Relaxed point defects in NaGe2N3 (Cmc21)

Each is one defect in a periodic cell, named by the atoms that it adds and removes. Nearby atoms may have rearranged, and its site needn't be the most stable one. Unless it was free, the lattice is the bulk crystal's, which may come from another functional.

One Na vacancy (Ge48N72Na23, charge -1), relaxed in r2SCAN:
143
Lattice="-9.8733 5.7781 -5.1247 9.8733 5.7781 -5.1247 0 -11.5562 -5.1247" pbc="T T T"
N -2.046 -0.767 -13.607
N 2.047 -0.767 -13.608
N 0 1.45 -13.396
Na 0 -1.944 -13.046
Na 0 3.732 -12.968
Ge -3.274 -1.976 -12.873
Ge 3.274 -1.976 -12.873
Ge -1.63 0.919 -12.86
Ge 1.629 0.919 -12.86
N -2.075 0.747 -11.07
N 2.074 0.747 -11.069
N -2.888 -2.119 -11.045
N 2.887 -2.119 -11.045
N -2.913 3.672 -11.046
N 2.912 3.672 -11.046
N -4.939 -4.405 -10.694
N 4.938 -4.405 -10.694
N 0 -1.546 -10.691
N -4.923 1.383 -10.69
N 4.923 1.383 -10.689
N 0 4.28 -10.71
N 0 10.036 -10.702
Na -0.001 -3.842 -10.482
Na -4.925 -0.936 -10.491
Na 4.925 -0.936 -10.491
Na -0.001 7.713 -10.484
Ge -6.597 -3.798 -10.308
Ge -3.28 -3.798 -10.319
Ge 3.279 -3.798 -10.319
Ge 6.596 -3.799 -10.308
Ge -1.64 -0.893 -10.321
Ge 1.639 -0.893 -10.322
Ge -3.247 1.979 -10.319
Ge 3.247 1.979 -10.319
Ge -1.647 4.854 -10.324
Ge 1.646 4.854 -10.323
N -2.037 -6.557 -8.489
N 2.037 -6.556 -8.49
N -6.987 -3.661 -8.481
N -2.898 -3.667 -8.485
N 2.898 -3.667 -8.485
N 6.987 -3.661 -8.481
N -7.842 -0.78 -8.48
N -2.038 -0.772 -8.49
N 2.039 -0.771 -8.491
N 7.843 -0.78 -8.48
N -6.979 2.114 -8.486
N -2.902 2.111 -8.48
N 2.903 2.111 -8.48
N 6.98 2.114 -8.486
N -2.048 5.003 -8.491
N 2.047 5.003 -8.491
N -2.894 7.893 -8.483
N 2.894 7.892 -8.483
N -4.937 -7.153 -8.134
N 4.937 -7.153 -8.134
N 0 -4.266 -8.128
N -4.936 -1.374 -8.145
N 4.936 -1.374 -8.145
N -4.94 4.406 -8.128
N 4.939 4.406 -8.128
N 0 7.295 -8.132
N 0 1.519 -8.029
Na -0.002 3.777 -8.043
Na 0.001 -7.728 -7.934
Na -4.951 -4.836 -7.915
Na 4.95 -4.836 -7.916
Na 0 -1.945 -7.93
Na -4.933 0.941 -7.928
Na 4.933 0.94 -7.929
Na -4.934 6.719 -7.924
Na 4.934 6.719 -7.924
Ge -3.281 -7.757 -7.751
Ge 3.281 -7.757 -7.751
Ge -1.659 -4.873 -7.751
Ge 1.658 -4.872 -7.751
Ge -6.591 -1.982 -7.751
Ge -3.278 -1.976 -7.76
Ge 3.278 -1.976 -7.76
Ge 6.591 -1.981 -7.751
Ge -1.649 0.912 -7.757
Ge 1.649 0.913 -7.757
Ge 8.22 0.905 -7.75
Ge -3.28 3.795 -7.756
Ge 3.28 3.794 -7.757
Ge -1.656 6.68 -7.756
Ge 1.655 6.68 -7.756
Ge -8.22 0.906 -7.75
Ge -6.595 3.795 -7.75
Ge 6.594 3.795 -7.749
N -2.895 -7.894 -5.92
N 2.894 -7.894 -5.92
N -2.048 -5.009 -5.921
N 2.046 -5.008 -5.921
N -2.895 -2.12 -5.928
N 2.894 -2.12 -5.928
N -7.829 0.771 -5.923
N -2.066 0.761 -5.922
N 2.064 0.762 -5.922
N 7.828 0.771 -5.924
N -6.981 3.663 -5.92
N -2.903 3.66 -5.921
N 2.902 3.659 -5.921
N 6.979 3.664 -5.92
N -7.826 6.548 -5.928
N -2.044 6.545 -5.925
N 2.042 6.545 -5.924
N 7.825 6.547 -5.929
N 0 -7.286 -5.595
N 0 -1.52 -5.568
N -4.942 1.372 -5.571
N 4.942 1.372 -5.571
N 0 4.262 -5.603
Na -0.001 -9.604 -5.41
Na -0.001 -3.834 -5.361
Na -4.935 -0.945 -5.357
Na 4.935 -0.945 -5.356
Na -0.001 1.94 -5.399
Na -4.939 4.834 -5.358
Na 4.937 4.834 -5.358
Ge -1.653 -6.691 -5.185
Ge 1.652 -6.69 -5.184
Ge -3.293 -3.8 -5.191
Ge 3.292 -3.8 -5.191
Ge -1.66 -0.912 -5.194
Ge 1.66 -0.911 -5.194
Ge -6.598 1.979 -5.19
Ge -3.286 1.974 -5.19
Ge 3.285 1.974 -5.19
Ge 6.598 1.979 -5.19
Ge -8.221 4.871 -5.181
Ge -1.654 4.862 -5.2
Ge 1.653 4.861 -5.2
Ge 8.22 4.871 -5.181
N -2.039 -0.778 -3.36
N 2.039 -0.777 -3.36
N -2.896 2.116 -3.359
N 2.896 2.116 -3.359
N 0 -4.259 -3.014
N 0 1.513 -3.02
Na 0 -1.951 -2.801
Ge -1.659 0.905 -2.632
Ge 1.658 0.906 -2.632
